Relaxed surfaces of AlSc7Pd40Sn8 (I4/mmm)

Miller indices refer to the conventional cell with roughly a = 11.4 Å, c = 14.7 Å. A slab's termination, or an adsorbate's site, needn't be the most stable one. Unless it was free, the lattice is the bulk crystal's, which may come from another functional.

A (101) slab (2 Al, 80 Pd, 14 Sc and 16 Sn atoms), relaxed in r2SCAN with the first 56 atoms held:
112
Lattice="10.9124 0 0 4.9892 9.705 0 0 0 30.8029" pbc="T T F"
Pd 11.7 5.465 11.945
Pd 10.209 7.907 11.945
Sc 0.934 0.57 12.02
Pd 3.728 0.616 11.952
Pd 2.252 3.034 11.952
Sn 4.911 2.997 11.978
Pd 10.362 3.002 12.02
Sc 8.885 5.423 12.02
Pd 7.407 7.843 12.02
Pd 9.052 0.524 12.088
Pd 7.56 2.938 12.095
Pd 6.069 5.38 12.095
Pd 4.605 7.811 12.088
Sn 12.859 7.848 12.062
Pd 5.22 1.521 14.189
Pd 3.74 3.947 14.189
Pd 10.35 6.317 14.248
Sn 7.87 1.435 14.288
Pd 10.528 1.424 14.332
Pd 2.418 1.476 14.277
Pd 9.04 3.841 14.346
Sc 11.846 3.889 14.264
Sn 4.874 6.343 14.288
Pd 7.549 6.284 14.346
Pd 13.112 6.367 14.276
Pd 6.08 8.712 14.332
Sc 8.875 8.758 14.264
Pd 11.657 8.75 14.276
Sc 3.896 2.378 16.524
Pd 6.711 2.431 16.457
Sn 7.906 4.825 16.533
Pd 13.343 4.778 16.524
Pd 5.231 4.857 16.457
Al 11.846 7.23 16.524
Pd 14.566 7.255 16.487
Pd 13.112 9.638 16.487
Sn 15.787 9.635 16.514
Pd 10.35 9.682 16.524
Pd 11.992 2.324 16.59
Pd 10.581 4.822 16.56
Pd 9.126 7.206 16.56
Pd 7.549 9.603 16.59
Pd 9.663 0.914 18.701
Pd 8.175 3.331 18.715
Pd 6.7 5.748 18.715
Pd 5.231 8.176 18.701
Sc 6.857 0.866 18.783
Pd 5.373 3.279 18.77
Sn 10.834 3.32 18.759
Sc 3.906 5.702 18.783
Pd 12.035 5.71 18.772
Sn 7.906 8.117 18.759
Pd 10.581 8.093 18.772
Pd 13.343 8.143 18.799
Pd 4.051 0.808 18.858
Pd 2.571 3.234 18.858
Sn 2.021 1.233 7.44
Sn 9.875 6.027 7.421
Pd 10.184 1.25 7.487
Pd 8.58 3.6 7.498
Pd 7.124 5.985 7.498
Pd 5.768 8.486 7.487
Pd 7.421 1.157 7.587
Pd 4.689 1.254 7.601
Pd 3.259 3.597 7.601
Pd 12.531 6.013 7.615
Pd 4.422 6.071 7.587
Pd 11.077 8.395 7.615
Sc 13.867 8.463 7.661
Al 5.922 3.614 7.815
Pd 11.707 2.128 9.678
Sn 12.857 4.489 9.722
Pd 10.212 4.565 9.657
Pd 8.729 6.995 9.657
Pd 7.245 9.439 9.678
Sn 9.871 9.382 9.722
Pd 6.114 2.05 9.845
Sc 8.907 2.093 9.78
Pd 4.619 4.5 9.845
Pd 7.42 4.529 9.81
Sc 5.934 6.965 9.78
Pd 15.361 9.375 9.767
Pd 14.017 6.893 9.872
Pd 12.539 9.314 9.872
Pd 11.143 1.812 20.926
Pd 9.648 4.231 20.939
Pd 8.174 6.646 20.939
Pd 6.706 9.082 20.926
Pd 8.326 1.748 21.026
Sc 6.836 4.172 21.027
Pd 5.362 6.605 21.026
Sn 10.844 6.618 21.001
Sc 14.793 9.029 21.006
Pd 5.529 1.701 21.125
Sn 2.896 1.767 21.069
Pd 4.041 4.14 21.125
Pd 13.473 6.543 21.117
Pd 11.979 8.991 21.117
Sc 9.81 2.659 23.145
Sc 6.85 7.508 23.145
Pd 0.373 0.228 23.201
Pd 3.165 0.24 23.193
Pd 1.66 2.705 23.193
Pd 8.325 5.081 23.22
Pd 11.121 5.113 23.157
Pd 9.632 7.553 23.157
Pd 8.534 0.182 23.316
Pd 7.029 2.652 23.328
Pd 5.572 5.039 23.328
Pd 4.064 7.506 23.316
Sn 5.81 0.215 23.364
Sn 2.848 5.069 23.364

A (101) slab (2 Al, 80 Pd, 14 Sc and 16 Sn atoms), relaxed in r2SCAN with the first 56 atoms held:
112
Lattice="10.9124 0 0 4.9892 9.705 0 0 0 30.8189" pbc="T T F"
Sc 3.896 2.378 12.028
Pd 6.711 2.431 11.961
Sn 7.906 4.825 12.038
Pd 13.343 4.778 12.028
Pd 5.231 4.857 11.961
Al 11.846 7.23 12.028
Pd 14.566 7.255 11.992
Pd 13.112 9.638 11.992
Sn 15.787 9.635 12.019
Pd 10.35 9.682 12.028
Pd 11.992 2.324 12.095
Pd 10.581 4.822 12.065
Pd 9.126 7.206 12.065
Pd 7.549 9.603 12.095
Pd 9.663 0.914 14.206
Pd 8.175 3.331 14.22
Pd 6.7 5.748 14.22
Pd 5.231 8.176 14.206
Sc 6.857 0.866 14.288
Pd 5.373 3.279 14.275
Sn 10.834 3.32 14.264
Sc 3.906 5.702 14.288
Pd 12.035 5.71 14.276
Sn 7.906 8.117 14.264
Pd 10.581 8.093 14.276
Pd 13.343 8.143 14.304
Pd 4.051 0.808 14.362
Pd 2.571 3.234 14.362
Pd 8.341 1.753 16.532
Pd 11.143 1.817 16.457
Sc 6.857 4.185 16.532
Pd 9.651 4.231 16.463
Pd 5.373 6.617 16.532
Pd 8.175 6.649 16.463
Sn 10.834 6.612 16.489
Sc 14.808 9.038 16.532
Pd 6.711 9.08 16.457
Pd 5.539 1.721 16.6
Sn 2.88 1.758 16.574
Pd 4.063 4.139 16.6
Pd 13.483 6.553 16.607
Pd 11.992 8.996 16.607
Pd 11.143 5.136 18.701
Pd 9.663 7.562 18.701
Pd 0.371 0.227 18.759
Pd 3.133 0.277 18.787
Sn 5.808 0.253 18.8
Pd 7.014 2.622 18.843
Pd 1.679 2.66 18.787
Sc 9.809 2.668 18.776
Sn 2.88 5.05 18.8
Pd 5.539 5.039 18.843
Pd 8.341 5.091 18.788
Sc 6.857 7.504 18.776
Pd 8.483 0.194 18.858
Pd 4.051 7.456 18.858
Sn 4.936 3.013 7.434
Pd 3.718 0.578 7.47
Pd 2.214 3.042 7.47
Pd 11.688 5.433 7.493
Pd 10.175 7.911 7.493
Sn 12.892 7.869 7.507
Pd 9.086 0.531 7.614
Sc 0.947 0.578 7.646
Pd 10.372 3.011 7.584
Pd 4.626 7.838 7.614
Pd 7.42 7.848 7.584
Pd 7.575 2.973 7.65
Pd 6.107 5.378 7.65
Sc 8.885 5.423 7.668
Pd 5.232 1.534 9.674
Pd 3.756 3.951 9.674
Sn 7.86 1.423 9.774
Pd 2.432 1.484 9.777
Sc 11.862 3.892 9.776
Sn 4.859 6.34 9.774
Pd 10.36 6.323 9.761
Pd 13.12 6.381 9.766
Sc 8.885 8.77 9.776
Pd 11.674 8.751 9.766
Pd 10.528 1.424 9.854
Pd 9.044 3.837 9.878
Pd 7.547 6.289 9.878
Pd 6.08 8.712 9.854
Pd 12.641 6.06 20.944
Pd 11.169 8.472 20.944
Al 1.869 1.14 21.015
Pd 4.601 1.172 20.971
Pd 3.146 3.556 20.971
Pd 11.277 3.592 21.028
Sc 9.808 5.986 21.025
Pd 8.351 8.387 21.028
Pd 10.048 1.118 21.085
Pd 8.476 3.497 21.125
Sn 5.832 3.559 21.053
Pd 6.985 5.939 21.125
Pd 5.589 8.425 21.085
Sn 13.853 8.455 21.071
Pd 3.354 2.047 23.223
Pd 11.551 1.995 23.233
Pd 6.151 2.051 23.186
Pd 4.637 4.533 23.186
Sc 12.772 4.494 23.156
Pd 11.283 6.886 23.227
Pd 14.076 6.925 23.211
Sc 9.836 9.304 23.156
Pd 7.055 9.361 23.233
Pd 12.595 9.352 23.211
Sn 8.813 2.001 23.33
Pd 9.991 4.455 23.335
Pd 8.531 6.849 23.335
Sn 5.809 6.923 23.33

A (001) slab (2 Al, 80 Pd, 14 Sc and 16 Sn atoms), relaxed in r2SCAN:
112
Lattice="11.3698 0 0 0 11.3698 0 0 0 29.6036" pbc="T T F"
Sn 2.894 0 7.541
Sn 8.476 0 7.541
Sn 0 2.894 7.541
Sn 0 8.476 7.541
Pd 1.388 1.388 9.226
Pd 9.982 1.388 9.226
Pd 4.317 1.498 9.167
Pd 7.053 1.498 9.167
Pd 1.498 4.317 9.167
Pd 4.269 4.269 9.237
Pd 7.101 4.269 9.237
Pd 9.871 4.317 9.167
Pd 1.498 7.053 9.167
Pd 4.269 7.101 9.237
Pd 7.101 7.101 9.237
Pd 9.871 7.053 9.167
Pd 4.317 9.871 9.167
Pd 7.053 9.871 9.167
Pd 1.388 9.982 9.226
Pd 9.982 9.982 9.226
Al 0 0 11.112
Pd 2.897 0 11.084
Sc 5.685 0 11.102
Pd 8.473 0 11.084
Pd 0 2.897 11.084
Sc 2.865 2.865 11.108
Pd 5.685 2.852 11.146
Sc 8.505 2.865 11.108
Sc 0 5.685 11.102
Pd 2.852 5.685 11.146
Sc 5.685 5.685 11.104
Pd 8.518 5.685 11.146
Pd 0 8.473 11.084
Sc 2.865 8.505 11.108
Pd 5.685 8.518 11.146
Sc 8.505 8.505 11.108
Pd 1.397 1.397 12.953
Pd 9.972 1.397 12.953
Pd 1.397 9.972 12.953
Pd 9.972 9.972 12.953
Pd 4.27 1.432 13.091
Pd 7.099 1.432 13.091
Pd 1.432 4.27 13.091
Pd 4.269 4.269 13.111
Pd 7.101 4.269 13.111
Pd 9.938 4.27 13.091
Pd 1.432 7.099 13.091
Pd 4.269 7.101 13.111
Pd 7.101 7.101 13.111
Pd 9.938 7.099 13.091
Pd 4.27 9.938 13.091
Pd 7.099 9.938 13.091
Sn 2.809 0 14.752
Sn 8.561 0 14.752
Sn 0 2.809 14.752
Sn 0 8.561 14.752
Sn 5.685 2.876 14.851
Sn 2.876 5.685 14.851
Sn 8.494 5.685 14.851
Sn 5.685 8.494 14.851
Pd 1.416 1.416 16.492
Pd 4.253 1.414 16.513
Pd 7.117 1.414 16.513
Pd 9.953 1.416 16.492
Pd 1.414 4.253 16.513
Pd 9.955 4.253 16.513
Pd 1.414 7.117 16.513
Pd 9.955 7.117 16.513
Pd 1.416 9.953 16.492
Pd 4.253 9.955 16.513
Pd 7.117 9.955 16.513
Pd 9.953 9.953 16.492
Pd 4.288 4.288 16.65
Pd 7.082 4.288 16.65
Pd 4.288 7.082 16.65
Pd 7.082 7.082 16.65
Sc 0 0 18.499
Pd 2.833 0 18.458
Sc 5.685 0 18.501
Pd 8.537 0 18.458
Pd 0 2.833 18.458
Sc 2.82 2.82 18.495
Pd 5.685 2.788 18.52
Sc 8.55 2.82 18.495
Sc 0 5.685 18.501
Pd 2.788 5.685 18.52
Al 5.685 5.685 18.491
Pd 8.582 5.685 18.52
Pd 0 8.537 18.458
Sc 2.82 8.55 18.495
Sc 8.55 8.55 18.495
Pd 5.685 8.582 18.52
Pd 1.416 1.416 20.367
Pd 4.186 1.368 20.437
Pd 7.183 1.368 20.437
Pd 9.954 1.416 20.367
Pd 1.368 4.186 20.437
Pd 10.002 4.186 20.437
Pd 4.297 4.297 20.378
Pd 7.073 4.297 20.378
Pd 4.297 7.073 20.378
Pd 7.073 7.073 20.378
Pd 1.368 7.183 20.437
Pd 10.002 7.183 20.437
Pd 1.416 9.954 20.367
Pd 4.186 10.002 20.437
Pd 7.183 10.002 20.437
Pd 9.954 9.954 20.367
Sn 5.685 2.791 22.063
Sn 2.791 5.685 22.063
Sn 8.579 5.685 22.063
Sn 5.685 8.579 22.063

A (110) slab (2 Al, 80 Pd, 14 Sc and 16 Sn atoms), relaxed in r2SCAN with the first 56 atoms held:
112
Lattice="10.9124 0 0 -0.9339 10.8723 0 0 0 29.005" pbc="T T F"
Pd 6.626 1.264 11.512
Pd 1.318 1.436 11.513
Sn 3.977 1.394 11.528
Pd 9.428 1.362 11.501
Sn 1.049 4.081 11.528
Pd 3.724 4.057 11.541
Pd 6.486 4.063 11.484
Pd 9.286 4.162 11.512
Pd 0.692 6.71 11.512
Pd 3.493 6.81 11.484
Pd 6.255 6.815 11.541
Sn 8.93 6.791 11.528
Pd 8.66 9.436 11.513
Pd 0.55 9.51 11.501
Sn 6.002 9.478 11.528
Pd 3.352 9.608 11.512
Sc 0 0 13.515
Pd 2.794 0.082 13.515
Pd 5.178 2.722 13.515
Sc 7.961 2.709 13.515
Pd -0.157 2.791 13.515
Pd 2.269 5.392 13.515
Al 4.989 5.436 13.515
Pd 7.709 5.48 13.515
Pd 4.8 8.15 13.515
Pd 10.136 8.082 13.515
Sc 2.018 8.163 13.515
Pd 7.185 10.79 13.515
Pd 6.626 1.264 15.519
Pd 1.318 1.436 15.518
Sn 3.977 1.394 15.502
Pd 9.428 1.362 15.53
Sn 1.049 4.081 15.502
Pd 3.724 4.057 15.49
Pd 6.486 4.063 15.547
Pd 9.286 4.162 15.519
Pd 0.692 6.71 15.519
Pd 3.493 6.81 15.547
Pd 6.255 6.815 15.49
Sn 8.93 6.791 15.502
Pd 8.66 9.436 15.518
Pd 0.55 9.51 15.53
Sn 6.002 9.478 15.502
Pd 3.352 9.608 15.519
Sc 0 0 17.521
Pd 2.806 0.095 17.528
Pd 5.135 2.632 17.542
Sc 7.951 2.718 17.535
Pd -0.146 2.804 17.528
Pd 2.183 5.342 17.542
Sc 4.989 5.436 17.549
Pd 7.795 5.531 17.542
Pd 10.124 8.069 17.528
Sc 2.028 8.154 17.535
Pd 4.843 8.24 17.542
Pd 7.173 10.778 17.528
Sn 3.971 1.361 7.388
Sn 1.016 4.073 7.388
Sn 8.962 6.8 7.388
Sn 6.008 9.511 7.388
Pd 1.347 1.467 7.546
Pd 3.644 3.97 7.522
Pd 6.335 6.902 7.522
Pd 8.632 9.405 7.546
Pd 6.594 1.24 7.553
Pd 9.426 1.364 7.617
Pd 6.478 4.07 7.597
Pd 9.307 4.196 7.553
Pd 0.671 6.676 7.553
Pd 3.5 6.803 7.597
Pd 0.552 9.509 7.617
Pd 3.384 9.632 7.553
Sc 0 0 9.487
Pd 2.833 0.118 9.502
Pd 5.116 2.618 9.49
Sc 7.949 2.72 9.494
Pd -0.125 2.832 9.502
Pd 2.17 5.321 9.49
Sc 4.989 5.436 9.461
Pd 7.808 5.551 9.49
Pd 10.103 8.04 9.502
Sc 2.03 8.152 9.494
Pd 4.863 8.255 9.49
Pd 7.146 10.754 9.502
Pd 9.429 1.362 19.433
Pd 0.55 9.511 19.433
Pd 1.337 1.456 19.508
Pd 6.476 4.072 19.496
Pd 3.503 6.8 19.496
Pd 8.642 9.416 19.508
Pd 6.614 1.249 19.581
Pd 3.647 3.973 19.569
Pd 9.3 4.176 19.581
Pd 0.678 6.696 19.581
Pd 6.332 6.899 19.569
Pd 3.365 9.623 19.581
Sn 3.964 1.35 19.71
Sn 1.006 4.065 19.71
Sn 8.972 6.807 19.71
Sn 6.014 9.522 19.71
Al 0 0 21.154
Sc 7.969 2.701 21.379
Sc 4.989 5.436 21.383
Sc 2.009 8.171 21.379
Pd 8.411 0.08 21.576
Pd 10.618 2.485 21.576
Pd 5.291 2.791 21.593
Pd 7.65 5.362 21.593
Pd 2.328 5.511 21.593
Pd 4.687 8.081 21.593
Pd -0.64 8.387 21.576
Pd 1.567 10.792 21.576

A (112) slab (2 Al, 80 Pd, 14 Sc and 16 Sn atoms), relaxed in r2SCAN with the first 56 atoms held:
112
Lattice="10.9124 0 0 0 16.0793 0 0 0 24.6029" pbc="T T F"
Pd 1.722 4.027 10.177
Pd 1.711 8.04 10.19
Pd 1.722 12.052 10.177
Pd 1.679 0 10.267
Pd 7.014 0 10.335
Sc 9.809 0 10.253
Pd 7.003 4.013 10.348
Sc 9.819 4.02 10.263
Pd 7.046 8.04 10.258
Sc 9.829 8.04 10.272
Pd 7.003 12.067 10.348
Sc 9.819 12.059 10.263
Pd 3.186 6.037 11.544
Pd 3.186 10.042 11.544
Pd 0.371 2.031 11.607
Pd 3.133 1.974 11.602
Sn 5.808 1.987 11.626
Pd 0.384 6.025 11.619
Sn 5.844 6.053 11.586
Sn 5.844 10.027 11.586
Pd 0.384 10.054 11.619
Pd 0.371 14.048 11.607
Pd 3.133 14.105 11.602
Sn 5.808 14.092 11.626
Pd 8.483 2.003 11.707
Pd 8.494 6.036 11.717
Pd 8.494 10.043 11.717
Pd 8.483 14.076 11.707
Pd 4.588 0 12.937
Pd 4.674 4.027 12.886
Pd 4.662 8.04 12.899
Pd 4.674 12.052 12.886
Al 1.868 0 12.981
Pd 10.06 0 13.025
Sc 1.868 4.033 12.981
Sc 1.868 8.04 12.981
Sc 1.868 12.046 12.981
Pd 9.974 4.027 13.075
Pd 9.986 8.04 13.063
Pd 9.974 12.052 13.075
Pd 6.154 6.036 14.245
Pd 6.154 10.043 14.245
Pd 6.165 2.003 14.255
Sn 8.84 1.987 14.336
Pd 3.352 6.025 14.343
Pd 3.352 10.054 14.343
Pd 6.165 14.076 14.255
Sn 8.84 14.092 14.336
Pd 0.603 1.974 14.36
Pd 3.364 2.031 14.354
Pd 0.55 6.037 14.417
Sn 8.804 6.053 14.375
Pd 0.55 10.042 14.417
Sn 8.804 10.027 14.375
Pd 3.364 14.048 14.354
Pd 0.603 14.105 14.36
Pd 9.4 8.04 7.546
Pd 9.567 0 7.552
Pd 9.608 4.003 7.575
Pd 9.608 12.076 7.575
Sc 6.9 0 7.75
Pd 4.273 8.04 7.727
Pd 4.139 0 7.788
Pd 4.11 4.006 7.842
Sc 6.896 4.029 7.755
Sc 6.896 12.05 7.755
Pd 4.11 12.073 7.842
Al 6.877 8.04 7.858
Pd 0.157 1.989 8.793
Pd 0.15 6.064 8.788
Sn 2.826 6.077 8.773
Pd 0.15 10.015 8.788
Sn 2.826 10.002 8.773
Pd 0.157 14.09 8.793
Sn 2.809 1.982 8.857
Pd 8.314 2.014 8.865
Pd 5.567 6.033 8.926
Pd 8.31 6.008 8.868
Pd 5.567 10.046 8.926
Pd 8.31 10.071 8.868
Sn 2.809 14.098 8.857
Pd 8.314 14.066 8.865
Pd 5.542 2.005 8.962
Pd 5.542 14.075 8.962
Pd 7.637 4.009 15.623
Pd 7.637 12.07 15.623
Pd 2.049 0 15.689
Sc 4.858 0 15.697
Pd 7.633 0 15.663
Sc 4.834 4.008 15.673
Sc 4.834 8.04 15.686
Pd 7.61 8.04 15.691
Sc 4.834 12.071 15.673
Pd 2.002 4.014 15.795
Pd 2.011 8.04 15.798
Pd 2.002 12.065 15.795
Pd 9.106 2.01 16.901
Pd 9.1 6.008 16.928
Pd 9.1 10.072 16.928
Pd 9.106 14.069 16.901
Sn 0.787 1.97 17.033
Pd 6.25 2.022 16.96
Pd 6.243 6 16.951
Pd 6.243 10.079 16.951
Sn 0.787 14.109 17.033
Pd 6.25 14.058 16.96
Pd 3.5 1.988 17.094
Sn 0.782 6.027 17.084
Pd 3.503 6.023 17.084
Sn 0.782 10.052 17.084
Pd 3.503 10.056 17.084
Pd 3.5 14.091 17.094
